Relaxed point defects in ZrW3O8 (P63mc)

Each is one defect in a periodic cell, named by the atoms that it adds and removes. Nearby atoms may have rearranged, and its site needn't be the most stable one. Unless it was free, the lattice is the bulk crystal's, which may come from another functional.

O in place of one W atom (O49W17Zr6, charge -1, atomic moments summing to 0.9 μB), loosely relaxed in r2SCAN:
72
Lattice="8.6069 4.9692 0 0 9.9384 0 0 0 10.3185" pbc="T T T"
Zr 0.036 6.564 0.023
Zr 5.779 6.624 0.017
Zr 2.928 11.53 0.132
O 5.291 8.108 1.176
O 7.109 11.224 1.174
O 4.317 5.722 1.297
O 0.064 8.29 1.303
O 2.918 3.253 1.391
O 1.433 5.772 1.378
O 7.154 5.82 1.382
O 1.527 10.733 1.49
O 0.189 3.168 1.607
O 2.901 8.28 1.627
O 4.338 10.75 1.571
O 5.75 13.208 1.63
O 6.462 9.516 2.485
W 1.582 4.22 2.64
W 4.177 4.226 2.562
W 2.911 6.365 2.557
W 4.585 9.026 2.621
W 1.305 9.129 2.565
W 5.96 11.398 2.613
W 7.397 14.173 2.55
W 8.535 6.561 2.655
O 4.492 2.62 3.721
O 5.811 4.829 3.734
O 1.584 7.464 3.725
O 4.278 7.511 3.746
O 2.85 9.693 3.722
O 7.109 12.423 3.741
O 1.368 2.517 3.765
O 0.268 4.86 3.884
O 7.373 7.28 3.892
O 2.95 4.958 4.022
O 0.116 9.918 3.984
O 5.123 10.299 4.024
Zr 8.573 8.359 5.134
Zr 5.668 3.377 5.21
Zr 2.799 8.302 5.22
O 2.875 6.605 6.474
O 1.469 9.129 6.541
O 4.271 9.1 6.511
O 7.152 9.12 6.491
O 5.73 11.632 6.516
O 7.192 14.078 6.47
O 0.043 1.696 6.567
O 1.424 4.078 6.576
O 4.295 4.093 6.551
O 0 6.63 6.726
O 5.728 6.621 6.723
O 2.859 1.663 6.802
W 1.595 5.702 7.716
W 4.137 5.708 7.735
W 7.336 5.706 7.709
W 5.724 8.468 7.716
W 7.001 10.688 7.718
W 8.597 13.437 7.735
W 1.268 0.75 7.784
W 2.853 3.488 7.8
W 4.458 10.677 7.752
O 5.729 5.091 8.848
O 4.414 7.375 8.844
O 1.324 7.394 8.853
O 7.052 7.389 8.861
O 2.886 10.056 8.931
O 8.603 10.063 8.862
O 4.195 12.333 8.95
O 7.303 12.359 8.851
O 1.585 2.388 9.002
O 2.858 5.007 9.185
O 8.57 4.961 9.178
O 5.744 9.932 9.16

O in place of one W atom (O49W17Zr6, charge -3, atomic moments summing to 0.9 μB), loosely relaxed in r2SCAN:
72
Lattice="8.6069 4.9692 0 0 9.9384 0 0 0 10.3185" pbc="T T T"
Zr 2.843 1.669 0.119
Zr 0.029 6.583 0.063
Zr 5.787 6.62 0.063
O 5.289 8.101 1.16
O 7.104 11.244 1.16
O 4.298 5.736 1.301
O 0.049 8.316 1.301
O 2.936 3.276 1.381
O 1.42 5.782 1.397
O 7.177 5.815 1.396
O 1.5 10.724 1.385
O 4.297 10.768 1.474
O 0.23 3.178 1.619
O 2.884 8.281 1.643
O 5.744 13.235 1.643
O 6.473 9.513 2.458
W 0.004 1.499 2.647
W 1.572 4.213 2.646
W 4.177 4.252 2.583
W 2.908 6.398 2.584
W 4.572 9.114 2.58
W 1.273 9.161 2.583
W 5.868 11.357 2.579
W 7.387 14.157 2.584
O 4.457 2.594 3.708
O 2.848 9.747 3.709
O 1.391 2.507 3.78
O 5.781 4.827 3.767
O 1.579 7.485 3.768
O 4.257 7.533 3.754
O 7.078 12.422 3.754
O 0.278 4.865 3.891
O 7.401 7.263 3.892
O 2.946 4.975 4.04
O 0.032 9.865 4.039
O 5.193 10.248 4.123
Zr 8.526 8.328 5.088
Zr 5.707 3.298 5.166
Zr 2.867 8.313 5.166
O 4.32 4.1 6.527
O 2.881 6.624 6.484
O 1.476 9.113 6.526
O 7.16 9.116 6.518
O 7.178 14.067 6.484
O 0.039 1.688 6.557
O 1.426 4.088 6.556
O 4.279 9.098 6.553
O 5.735 11.619 6.553
O 0 6.619 6.728
O 5.741 6.626 6.728
O 2.877 11.589 6.781
W 1.605 5.697 7.711
W 4.149 5.702 7.726
W 7.343 5.697 7.711
W 0.004 8.46 7.725
W 5.734 8.462 7.745
W 7.014 10.677 7.745
W 2.869 3.493 7.758
W 1.277 10.673 7.757
W 4.463 10.673 7.776
O 5.739 5.086 8.846
O 1.332 7.392 8.845
O 1.562 2.409 8.94
O 0.014 5.099 8.874
O 4.424 7.36 8.853
O 7.064 7.373 8.874
O 2.876 10.074 8.928
O 4.187 12.346 8.929
O 7.313 12.363 8.853
O 2.87 4.988 9.167
O 5.752 9.929 9.186
O 8.59 14.894 9.166

Zr in place of one O atom (O47W18Zr7, charge +2), loosely relaxed in r2SCAN:
72
Lattice="8.6069 4.9692 0 0 9.9384 0 0 0 10.3185" pbc="T T T"
Zr 2.841 1.671 0.007
Zr 5.775 6.525 0.051
Zr 0.104 6.64 0.051
O 2.937 3.295 1.264
O 5.733 8.255 1.301
O 1.483 10.715 1.268
O 7.192 10.781 1.301
O 1.448 5.78 1.414
O 4.3 5.786 1.371
O 7.194 5.795 1.416
O 0.008 8.288 1.373
O 0.03 3.294 1.533
O 4.279 10.779 1.456
O 2.894 8.255 1.651
O 5.773 13.242 1.65
W 7.042 9.183 2.502
W 0.137 1.561 2.605
W 1.585 4.067 2.604
W 4.128 4.231 2.586
W 7.365 4.257 2.59
W 2.864 6.399 2.591
W 4.538 9.142 2.555
W 1.268 9.214 2.587
W 5.827 11.374 2.555
O 0.021 4.798 3.687
O 7.329 7.519 3.69
O 5.738 4.814 3.763
O 1.568 7.53 3.763
O 4.193 7.536 3.753
O 2.905 9.851 3.841
O 4.398 12.434 3.84
O 7.044 12.476 3.753
O 0.01 0.013 4.042
O 2.862 4.95 4.042
O 5.829 9.885 3.981
Zr 2.582 1.823 4.424
Zr 8.317 8.45 5.216
Zr 5.891 3.405 5.255
Zr 2.866 8.102 5.255
O 2.808 1.691 6.518
O 1.376 4.13 6.479
O 4.304 4.132 6.488
O 8.588 6.681 6.48
O 1.442 9.112 6.488
O 4.281 9.096 6.509
O 5.738 11.62 6.509
O 7.189 4.168 6.562
O 2.854 6.598 6.564
O 7.142 9.126 6.695
O 5.712 6.655 6.794
O 8.567 11.601 6.793
W 1.236 0.755 7.705
W 2.832 3.52 7.705
W 1.544 5.665 7.748
W 7.341 5.768 7.748
W 4.443 10.685 7.719
W 4.14 5.672 7.763
W 0.026 8.485 7.763
W 5.649 8.481 7.821
W 6.955 10.742 7.82
O 1.538 2.423 8.844
O 4.15 2.43 8.814
O 2.839 10.095 8.814
O 5.748 5.076 8.884
O 4.394 7.336 8.942
O 1.346 7.39 8.885
O 7.024 7.398 8.94
O 8.581 10.093 8.939
O 7.319 12.402 8.942
O 0.02 0.044 9.166
O 2.84 4.928 9.166
O 5.624 10.003 9.218

Zr in place of one O atom (O47W18Zr7, charge +4), loosely relaxed in r2SCAN:
72
Lattice="8.6069 4.9692 0 0 9.9384 0 0 0 10.3185" pbc="T T T"
Zr 5.5 6.496 0.132
Zr 3.099 11.453 0.132
Zr 8.593 11.859 0.132
O 1.461 0.883 1.351
O 2.832 3.253 1.351
O 4.224 5.746 1.447
O 1.367 5.789 1.351
O 7.144 5.854 1.351
O 5.78 8.227 1.351
O 0.001 8.371 1.446
O 4.388 10.714 1.439
O 7.237 10.75 1.351
O 2.87 8.279 1.641
O 5.737 13.245 1.641
W 0 1.543 2.613
W 1.53 4.192 2.612
W 4.074 4.152 2.617
W 7.299 4.329 2.615
W 2.766 6.415 2.614
W 4.53 9.125 2.616
W 7.078 9.16 2.616
W 1.306 9.295 2.618
W 5.835 11.384 2.617
O 5.682 4.832 3.746
O 4.166 7.465 3.738
O 1.523 7.564 3.747
O 2.923 9.806 3.745
O 4.444 12.437 3.746
O 7.09 12.53 3.739
O 1.314 2.55 3.781
O 0.001 4.823 3.785
O 7.296 7.52 3.787
O 2.794 4.924 4.034
O 8.604 5.05 4.034
O 5.813 9.89 4.035
Zr 0.007 3.307 5.238
Zr 2.877 8.276 5.167
Zr 5.746 13.245 5.168
O 4.322 4.124 6.528
O 2.87 6.64 6.528
O 1.455 9.098 6.527
O 4.293 9.097 6.524
O 5.741 11.606 6.524
O 7.159 14.068 6.527
O 0 1.696 6.644
O 1.398 4.116 6.645
O 7.213 9.084 6.643
O 2.839 1.671 6.801
O 0.001 6.586 6.804
O 5.768 6.64 6.805
W 4.164 5.709 7.731
W 0.005 8.441 7.73
W 5.679 8.495 7.75
W 1.28 10.603 7.748
W 4.447 10.681 7.731
W 6.956 10.707 7.75
W 2.932 3.524 7.75
W 7.327 5.632 7.752
W 1.653 5.741 7.753
O 4.157 2.426 8.925
O 5.764 5.12 8.927
O 1.312 7.351 8.929
O 4.448 7.398 8.921
O 2.843 10.086 8.922
O 7.289 12.323 8.92
O 1.502 2.442 9.061
O 0 5.044 9.063
O 7.105 7.412 9.064
O 2.927 4.998 9.187
O 0.001 9.869 9.185
O 5.682 9.968 9.187
Zr 0.001 3.31 10.029

Zr in place of one O atom (O47W18Zr7, charge +6), loosely relaxed in r2SCAN:
72
Lattice="8.6069 4.9692 0 0 9.9384 0 0 0 10.3185" pbc="T T T"
Zr 2.869 11.588 0.022
Zr 5.795 6.515 0.077
Zr 0.121 6.628 0.077
O 5.753 8.241 1.316
O 7.213 10.769 1.315
O 2.879 3.253 1.405
O 1.442 5.791 1.381
O 4.301 5.792 1.353
O 7.181 5.791 1.38
O 0.003 8.285 1.354
O 1.488 10.784 1.405
O 4.297 10.768 1.417
O 0.049 3.282 1.575
O 2.883 8.282 1.625
O 5.745 13.237 1.624
W 4.541 9.146 2.541
W 7.061 9.172 2.514
W 5.825 11.369 2.541
W 0.019 1.488 2.585
W 1.589 4.205 2.583
W 4.147 4.261 2.566
W 2.874 6.437 2.569
W 1.251 9.184 2.569
W 7.338 14.167 2.569
O 0.051 4.769 3.749
O 5.717 4.824 3.733
O 1.549 7.542 3.736
O 4.186 7.548 3.745
O 7.03 12.475 3.744
O 7.371 7.508 3.751
O 2.891 9.868 3.823
O 4.375 12.438 3.821
O 2.883 5.008 4.016
O 5.83 9.885 3.975
O 8.577 14.874 4.018
Zr 2.678 1.767 4.529
Zr 5.925 3.447 5.224
Zr 2.848 8.053 5.226
Zr 8.242 8.494 5.32
O 0.01 1.727 6.484
O 1.379 4.096 6.485
O 4.29 4.107 6.486
O 1.454 9.136 6.485
O 4.229 9.095 6.525
O 2.87 11.594 6.549
O 5.713 11.666 6.523
O 7.192 4.182 6.578
O 2.847 6.586 6.578
O 5.735 6.702 6.745
O 8.541 11.558 6.742
O 7.069 9.169 6.833
W 1.264 0.766 7.714
W 2.836 3.49 7.716
W 4.142 5.627 7.729
W 1.541 5.651 7.734
W 7.352 5.78 7.734
W 0.063 8.504 7.728
W 4.447 10.685 7.694
W 5.528 8.358 7.837
W 7.002 10.911 7.833
O 2.888 10.087 8.826
O 4.181 12.329 8.828
O 1.562 2.409 8.87
O 5.731 5.107 8.862
O 1.309 7.39 8.862
O 4.35 7.388 8.923
O 6.989 7.388 8.906
O 8.572 10.129 8.903
O 7.252 12.414 8.925
O 0.04 0.04 9.145
O 2.852 4.914 9.146
O 5.835 9.884 9.108

Zr in place of one O atom (O47W18Zr7, charge -2), loosely relaxed in r2SCAN:
72
Lattice="8.6069 4.9692 0 0 9.9384 0 0 0 10.3185" pbc="T T T"
Zr 2.749 1.591 0.066
Zr 5.847 6.561 0.071
Zr 8.602 11.728 0.067
O 2.818 3.293 1.293
O 4.348 5.766 1.298
O 1.436 5.854 1.298
O 5.787 8.258 1.299
O 4.255 10.736 1.297
O 7.164 10.82 1.293
O 1.45 0.837 1.498
O 7.154 5.808 1.493
O 0 8.263 1.497
O 0.002 3.382 1.566
O 2.932 8.245 1.559
O 5.679 13.215 1.567
W 4.111 4.201 2.525
W 1.585 4.275 2.52
W 2.909 6.429 2.518
W 4.493 9.174 2.517
W 7.024 9.246 2.524
W 5.696 11.397 2.522
W 7.303 4.219 2.693
W 8.604 6.474 2.693
W 1.304 9.185 2.69
O 4.355 2.516 3.694
O 1.362 2.681 3.73
O 5.605 4.813 3.727
O 1.643 7.419 3.732
O 4.253 7.483 3.683
O 7.241 7.647 3.728
O 3.004 9.774 3.731
O 8.605 9.879 3.693
O 6.967 12.387 3.728
O 2.869 4.971 3.959
O 5.736 9.937 3.958
Zr 0.002 9.938 5.034
Zr 5.681 3.282 5.145
Zr 2.934 8.245 5.146
Zr 8.605 8.351 5.146
O 7.124 4.124 6.413
O 8.597 6.679 6.412
O 1.492 9.076 6.412
O 4.297 4.111 6.561
O 1.415 4.155 6.559
O 2.896 6.629 6.557
O 4.313 9.087 6.558
O 7.194 9.132 6.56
O 5.715 11.606 6.56
O 2.842 1.643 6.784
O 5.761 6.613 6.792
O 8.605 11.625 6.786
W 2.854 3.497 7.778
W 1.6 5.718 7.779
W 4.149 5.691 7.779
W 7.339 5.702 7.799
W 0.004 8.477 7.792
W 5.753 8.47 7.78
W 1.268 10.667 7.79
W 4.455 10.665 7.779
W 7.006 10.688 7.778
O 1.515 2.432 8.924
O 4.137 2.39 8.939
O 5.745 5.066 8.928
O 1.347 7.408 8.932
O 4.468 7.359 8.937
O 7.091 7.4 8.93
O 2.865 10.036 8.93
O 8.606 10.128 8.938
O 7.259 12.381 8.923
O 0.001 0.001 9.239
O 2.866 4.969 9.207
O 5.737 9.942 9.207

Zr in place of one O atom (O47W18Zr7, charge +3, atomic moments summing to 0.8 μB), loosely relaxed in r2SCAN:
72
Lattice="8.6069 4.9692 0 0 9.9384 0 0 0 10.3185" pbc="T T T"
Zr 0.071 6.646 0.028
Zr 5.753 6.552 0.028
Zr 2.873 11.59 0.001
O 2.912 3.283 1.322
O 5.736 8.253 1.315
O 1.48 10.742 1.323
O 7.196 10.779 1.315
O 1.439 5.802 1.39
O 4.305 5.799 1.378
O 7.169 5.79 1.391
O 8.606 13.247 1.379
O 0.031 3.294 1.538
O 4.279 10.78 1.457
O 2.887 8.271 1.642
O 5.755 13.24 1.642
W 7.042 9.184 2.507
W 0.066 1.518 2.567
W 1.587 4.15 2.566
W 4.137 4.25 2.577
W 7.344 4.251 2.582
W 2.859 6.42 2.583
W 4.537 9.146 2.559
W 1.256 9.198 2.578
W 5.824 11.373 2.558
O 0.038 4.783 3.701
O 7.351 7.512 3.703
O 5.723 4.809 3.758
O 1.565 7.544 3.759
O 4.188 7.545 3.752
O 2.889 9.865 3.832
O 4.377 12.441 3.831
O 7.034 12.475 3.752
O 2.863 4.972 4.025
O 8.599 4.972 4.025
O 5.827 9.887 3.985
Zr 2.618 1.801 4.49
Zr 8.341 8.435 5.24
Zr 2.873 8.092 5.264
Zr 5.904 13.342 5.264
O 2.828 1.68 6.538
O 1.389 4.116 6.485
O 4.304 4.118 6.492
O 8.606 6.676 6.485
O 1.453 9.119 6.492
O 4.277 9.102 6.506
O 5.731 11.621 6.506
O 7.2 4.174 6.557
O 2.854 6.585 6.559
O 7.132 9.132 6.663
O 5.717 6.65 6.786
O 8.575 11.599 6.786
W 1.243 0.75 7.721
W 2.84 3.516 7.722
W 1.547 5.662 7.749
W 7.345 5.766 7.749
W 4.457 10.677 7.726
W 4.146 5.666 7.756
W 0.034 8.482 7.756
W 5.655 8.478 7.805
W 6.96 10.74 7.805
O 4.162 2.424 8.837
O 2.849 10.088 8.836
O 1.551 2.416 8.865
O 5.752 5.081 8.881
O 4.39 7.342 8.925
O 1.344 7.384 8.882
O 7.026 7.404 8.928
O 8.576 10.089 8.927
O 7.312 12.402 8.925
O 0.023 0.038 9.17
O 2.847 4.929 9.17
O 5.644 9.992 9.213

Zr in place of one O atom (O47W18Zr7, charge +5, atomic moments summing to 1 μB), loosely relaxed in r2SCAN:
72
Lattice="8.6069 4.9692 0 0 9.9384 0 0 0 10.3185" pbc="T T T"
Zr 5.494 6.491 0.112
Zr 3.101 11.453 0.122
Zr 8.594 11.866 0.114
O 1.472 0.871 1.386
O 2.847 3.251 1.384
O 4.227 5.746 1.447
O 1.372 5.802 1.367
O 7.135 5.843 1.364
O 5.767 8.224 1.369
O 0.004 8.369 1.447
O 4.387 10.716 1.442
O 7.234 10.765 1.374
O 5.734 3.313 1.65
O 2.864 8.276 1.65
W 1.476 4.172 2.601
W 4.085 4.163 2.621
W 7.301 4.321 2.61
W 2.775 6.418 2.611
W 8.594 6.566 2.602
W 4.526 9.127 2.613
W 7.119 9.133 2.606
W 1.304 9.281 2.623
W 5.83 11.388 2.616
O 5.68 4.831 3.733
O 4.161 7.462 3.731
O 1.524 7.567 3.736
O 2.93 9.8 3.735
O 4.451 12.435 3.737
O 7.091 12.536 3.733
O 1.312 2.551 3.781
O 7.293 7.52 3.796
O 8.606 9.794 3.792
O 0.004 0.125 4.016
O 2.756 4.896 4.015
O 5.843 9.875 4.018
Zr 2.879 8.276 5.185
Zr 5.747 13.243 5.185
Zr 0.01 3.306 5.274
O 4.318 4.122 6.521
O 2.868 6.635 6.519
O 1.456 9.102 6.52
O 4.296 9.099 6.518
O 5.742 11.604 6.518
O 7.162 14.07 6.518
O 0.002 1.697 6.648
O 7.213 9.084 6.643
O 1.397 4.115 6.651
O 2.838 1.671 6.804
O 0.002 6.586 6.803
O 5.77 6.638 6.803
W 4.164 5.708 7.725
W 0.006 8.443 7.726
W 5.677 8.493 7.748
W 4.446 10.682 7.729
W 6.957 10.709 7.748
W 2.934 3.522 7.753
W 7.327 5.63 7.752
W 1.654 5.744 7.753
W 1.282 10.602 7.751
O 4.161 2.426 8.927
O 5.762 5.115 8.924
O 1.316 7.354 8.927
O 4.443 7.398 8.917
O 2.845 10.084 8.925
O 7.287 12.326 8.917
O 1.505 2.44 9.068
O 0 5.05 9.066
O 7.1 7.408 9.065
O 2.93 5 9.186
O 0.001 9.866 9.185
O 5.683 9.967 9.184
Zr 8.604 8.28 10.018

Zr in place of one O atom (O47W18Zr7, charge +7, atomic moments summing to 1 μB), loosely relaxed in r2SCAN:
72
Lattice="8.6069 4.9692 0 0 9.9384 0 0 0 10.3185" pbc="T T T"
Zr 5.818 6.516 0.069
Zr 0.137 6.602 0.066
O 5.753 8.237 1.329
O 7.22 10.77 1.328
O 8.601 13.248 1.348
O 2.884 3.234 1.418
O 1.432 5.784 1.431
O 4.299 5.798 1.354
O 7.181 5.803 1.431
O 1.508 10.788 1.426
O 4.304 10.765 1.41
O 0.028 3.292 1.552
O 2.871 8.275 1.62
O 5.742 13.249 1.619
W 4.54 9.154 2.543
W 7.053 9.176 2.516
W 5.821 11.365 2.541
W 0.06 1.527 2.589
W 1.58 4.149 2.591
W 4.145 4.265 2.556
W 2.884 6.455 2.569
W 1.242 9.175 2.554
W 7.326 14.144 2.565
O 0.055 4.751 3.741
O 5.706 4.819 3.721
O 4.174 7.541 3.734
O 7.387 7.513 3.742
O 1.546 7.556 3.725
O 7.034 12.489 3.735
O 2.884 9.865 3.81
O 4.38 12.443 3.81
O 2.834 5.034 4
O 8.533 4.977 3.996
O 5.828 9.887 3.978
Zr 2.698 1.759 4.534
Zr 5.919 3.452 5.24
Zr 2.842 8.058 5.242
Zr 8.236 8.498 5.346
O 0.012 1.728 6.479
O 1.38 4.094 6.478
O 4.287 4.109 6.481
O 1.451 9.138 6.48
O 4.23 9.092 6.522
O 2.872 11.593 6.547
O 5.715 11.668 6.521
O 7.197 4.181 6.577
O 2.851 6.583 6.575
O 5.735 6.701 6.747
O 8.542 11.559 6.744
O 7.064 9.172 6.838
W 1.264 0.767 7.713
W 2.835 3.49 7.714
W 4.145 5.628 7.733
W 1.542 5.651 7.73
W 7.353 5.78 7.733
W 0.064 8.503 7.733
W 4.449 10.683 7.688
W 5.525 8.353 7.841
W 7.004 10.918 7.838
O 2.891 10.083 8.823
O 4.187 12.33 8.825
O 1.566 2.407 8.87
O 5.736 5.105 8.866
O 1.314 7.386 8.864
O 4.357 7.383 8.932
O 6.995 7.39 8.908
O 8.573 10.122 8.901
O 7.26 12.411 8.936
O 0.042 0.044 9.146
O 2.85 4.912 9.146
O 5.833 9.885 9.104
Zr 2.889 11.579 10.313

Zr in place of one O atom (O47W18Zr7, charge -1, atomic moments summing to 0.9 μB), loosely relaxed in r2SCAN:
72
Lattice="8.6069 4.9692 0 0 9.9384 0 0 0 10.3185" pbc="T T T"
Zr 5.83 6.573 0.037
Zr 0.011 6.756 0.064
Zr 2.758 11.519 0.064
O 2.843 3.281 1.313
O 1.441 5.83 1.317
O 4.36 5.765 1.306
O 5.795 8.25 1.307
O 4.278 10.746 1.317
O 7.186 10.807 1.311
O 7.165 5.8 1.443
O 1.454 0.839 1.498
O -0.001 8.259 1.496
O 0.014 3.367 1.557
O 2.939 8.243 1.57
O 5.7 13.214 1.557
W 4.134 4.203 2.524
W 1.601 4.25 2.523
W 2.916 6.424 2.525
W 4.501 9.172 2.524
W 7.035 9.228 2.524
W 5.727 11.398 2.523
W 7.294 4.227 2.649
W 8.591 6.477 2.648
W 1.312 9.18 2.692
O 0.012 4.93 3.684
O 1.646 7.412 3.727
O 4.261 7.479 3.687
O 3.011 9.776 3.728
O 4.343 12.433 3.684
O 1.317 2.652 3.765
O 5.648 4.782 3.766
O 7.288 7.627 3.763
O 6.969 12.443 3.767
O 2.882 4.957 3.96
O 5.755 9.935 3.96
Zr 0.013 9.934 5.035
Zr 2.943 8.239 5.142
Zr 0.003 3.515 5.169
Zr 5.561 13.146 5.17
O 0.005 1.711 6.332
O 7.133 14.049 6.328
O 1.47 9.087 6.383
O 4.286 4.117 6.568
O 1.419 4.159 6.575
O 2.882 6.634 6.562
O 4.301 9.097 6.562
O 7.183 9.139 6.567
O 5.714 11.601 6.577
O 2.843 1.65 6.799
O 5.742 6.623 6.781
O 8.599 11.619 6.8
W 1.253 0.738 7.781
W 2.849 3.499 7.804
W 1.598 5.729 7.794
W 4.141 5.7 7.78
W 7.329 5.707 7.755
W 5.742 8.472 7.78
W 4.444 10.66 7.796
W 7.001 10.69 7.804
W 8.594 13.453 7.782
O 1.512 2.434 8.933
O 5.741 5.071 8.903
O 1.341 7.424 8.932
O 4.454 7.367 8.936
O 7.086 7.4 8.905
O 2.849 10.034 8.933
O 7.256 12.381 8.932
O 4.137 2.392 8.952
O 8.604 10.127 8.951
O 2.868 4.982 9.221
O 8.578 4.985 9.213
O 5.727 9.932 9.221

W in place of one O atom (O47W19Zr6, charge +2), loosely relaxed in r2SCAN:
72
Lattice="8.6069 4.9692 0 0 9.9384 0 0 0 10.3185" pbc="T T T"
Zr 2.698 1.564 0.036
Zr 5.893 6.537 0.031
Zr 8.603 11.789 0.035
O 2.796 3.271 1.273
O 4.377 5.764 1.28
O 1.427 5.889 1.276
O 5.807 8.238 1.28
O 4.222 10.731 1.276
O 7.174 10.854 1.273
O 5.692 3.29 1.546
O -0.001 3.368 1.546
O 1.399 0.812 1.568
O 7.2 5.784 1.563
O 2.912 8.259 1.551
O 8.606 13.292 1.567
W 4.098 4.197 2.474
W 1.582 4.293 2.47
W 2.92 6.424 2.474
W 4.506 9.17 2.473
W 7.023 9.263 2.474
W 5.681 11.394 2.471
W 7.229 4.183 2.736
W 8.6 6.559 2.739
W 1.371 9.149 2.743
O 4.3 2.486 3.65
O -0.001 4.975 3.649
O 4.306 7.455 3.648
O 1.317 2.721 3.742
O 6.911 12.41 3.741
O 5.59 4.749 3.751
O 1.699 7.443 3.752
O 7.292 7.696 3.753
O 3.012 9.72 3.75
O 2.866 4.971 3.908
O 5.736 9.943 3.908
W 8.6 4.974 4.64
Zr 0.01 3.627 5.157
Zr 3.145 8.127 5.158
Zr 5.474 13.091 5.155
O 0.007 1.602 6.249
O 7.226 14.106 6.248
O 1.387 9.141 6.252
O 1.435 4.127 6.581
O 4.323 4.144 6.578
O 2.859 6.638 6.58
O 4.291 9.118 6.581
O 7.182 9.096 6.578
O 5.752 11.606 6.581
O 2.903 1.676 6.749
O 0.002 6.59 6.748
O 5.708 6.645 6.744
W 1.289 0.745 7.642
W 7.324 5.713 7.642
W 0.002 8.453 7.642
W 2.881 3.497 7.791
W 1.591 5.704 7.794
W 4.147 5.711 7.787
W 5.738 8.464 7.789
W 4.466 10.683 7.794
W 7.021 10.669 7.791
O 1.484 2.379 8.836
O 5.807 5.07 8.844
O 7.122 7.347 8.845
O 1.317 7.469 8.841
O 2.799 10.035 8.839
O 7.291 12.437 8.836
O 4.109 2.373 8.983
O 0.002 5.196 8.981
O 4.496 7.345 8.972
O 0.001 0.002 9.065
O 2.875 4.971 9.219
O 5.742 9.938 9.219

W in place of one O atom (O47W19Zr6, charge +4), loosely relaxed in r2SCAN:
72
Lattice="8.6069 4.9692 0 0 9.9384 0 0 0 10.3185" pbc="T T T"
Zr 0.111 6.561 0.035
Zr 5.847 6.566 0.032
O 2.968 3.263 1.332
O 5.776 8.251 1.328
O 1.522 10.703 1.325
O 7.219 10.75 1.327
O 4.338 5.833 1.371
O 4.306 10.765 1.428
O 8.595 13.206 1.37
O 1.461 5.792 1.527
O 7.192 5.783 1.517
O 0.1 3.257 1.587
O 2.914 8.256 1.608
O 5.781 13.229 1.608
W 4.17 4.271 2.531
W 2.871 6.457 2.544
W 4.564 9.15 2.543
W 1.257 9.164 2.533
W 7.084 9.162 2.537
W 5.835 11.352 2.542
W 7.322 14.164 2.543
W 0.281 1.583 2.709
W 1.639 3.912 2.725
O 0.083 4.748 3.717
O 5.709 4.797 3.729
O 7.401 7.49 3.716
O 1.57 7.567 3.731
O 4.163 7.581 3.743
O 6.994 12.483 3.742
O 4.3 2.508 3.796
O 2.843 9.935 3.794
O 2.889 5.055 3.986
O 5.836 9.884 3.977
O 8.548 14.847 3.987
W 2.52 1.864 4.323
Zr 5.852 3.411 5.274
Zr 2.84 8.14 5.274
Zr 8.36 8.423 5.284
O 2.685 1.769 6.31
O 1.368 4.186 6.483
O 4.289 4.162 6.49
O 8.54 6.662 6.48
O 1.411 9.115 6.493
O 4.28 9.105 6.482
O 5.734 11.623 6.484
O 7.168 4.145 6.572
O 2.865 6.634 6.573
O 7.124 9.143 6.673
O 5.699 6.655 6.795
O 8.564 11.617 6.798
W 1.216 0.776 7.674
W 2.807 3.532 7.674
W 1.543 5.703 7.748
W 7.311 5.756 7.747
W 4.428 10.697 7.674
W 4.141 5.69 7.775
W 0.013 8.48 7.778
W 5.634 8.484 7.799
W 6.947 10.76 7.801
O 1.543 2.424 8.828
O 4.141 2.436 8.782
O 2.832 10.105 8.781
O 5.744 5.086 8.91
O 1.339 7.394 8.913
O 7.038 7.422 8.915
O 8.57 10.074 8.916
O 4.417 7.349 8.964
O 7.323 12.38 8.967
O 0.022 0.064 9.162
O 2.829 4.923 9.161
O 5.59 10.025 9.182
Zr 2.883 11.588 10.274

W in place of one O atom (O47W19Zr6, charge +6), loosely relaxed in r2SCAN:
72
Lattice="8.6069 4.9692 0 0 9.9384 0 0 0 10.3185" pbc="T T T"
Zr 0.212 6.51 0.113
Zr 5.943 6.503 0.11
O 2.964 3.258 1.344
O 4.355 5.82 1.345
O 0.006 8.229 1.343
O 5.792 8.232 1.318
O 1.526 10.711 1.34
O 7.243 10.745 1.316
O 4.327 10.753 1.397
O 1.484 5.765 1.544
O 7.228 5.776 1.538
O 0.127 3.242 1.628
O 2.933 8.242 1.591
O 5.804 13.219 1.591
W 4.19 4.255 2.516
W 2.913 6.45 2.54
W 4.58 9.145 2.527
W 1.279 9.154 2.518
W 7.099 9.154 2.537
W 5.848 11.339 2.527
W 7.35 14.132 2.54
W 0.292 1.574 2.759
W 1.655 3.914 2.767
O 0.084 4.749 3.743
O 5.727 4.811 3.698
O 1.567 7.543 3.701
O 7.401 7.492 3.744
O 4.164 7.571 3.741
O 7.002 12.486 3.74
O 4.313 2.497 3.783
O 2.86 9.928 3.782
O 2.928 5.058 3.993
O 5.845 9.879 3.973
O 8.564 14.811 3.995
W 2.539 1.853 4.343
Zr 5.84 3.456 5.227
Zr 2.795 8.126 5.228
Zr 8.258 8.485 5.328
O 2.708 1.754 6.351
O 1.339 4.18 6.487
O 4.266 4.165 6.484
O 8.529 6.693 6.485
O 1.396 9.134 6.485
O 4.22 9.093 6.488
O 5.714 11.679 6.488
O 7.148 4.154 6.58
O 2.848 6.645 6.58
O 5.704 6.706 6.76
O 8.525 11.587 6.761
O 7.064 9.176 6.855
W 4.412 10.707 7.617
W 1.211 0.796 7.667
W 2.788 3.526 7.667
W 1.539 5.698 7.737
W 7.312 5.762 7.735
W 4.111 5.665 7.755
W 5.496 8.381 7.832
W 0.019 8.516 7.757
W 6.97 10.931 7.832
O 4.141 2.41 8.747
O 2.854 10.119 8.745
O 1.54 2.426 8.832
O 5.706 5.12 8.896
O 1.289 7.41 8.897
O 6.985 7.405 8.899
O 8.559 10.128 8.9
O 4.37 7.405 8.965
O 7.249 12.394 8.968
O 5.746 9.936 9.092
O 0.02 0.072 9.153
O 2.82 4.919 9.154
Zr 2.86 1.661 10.305
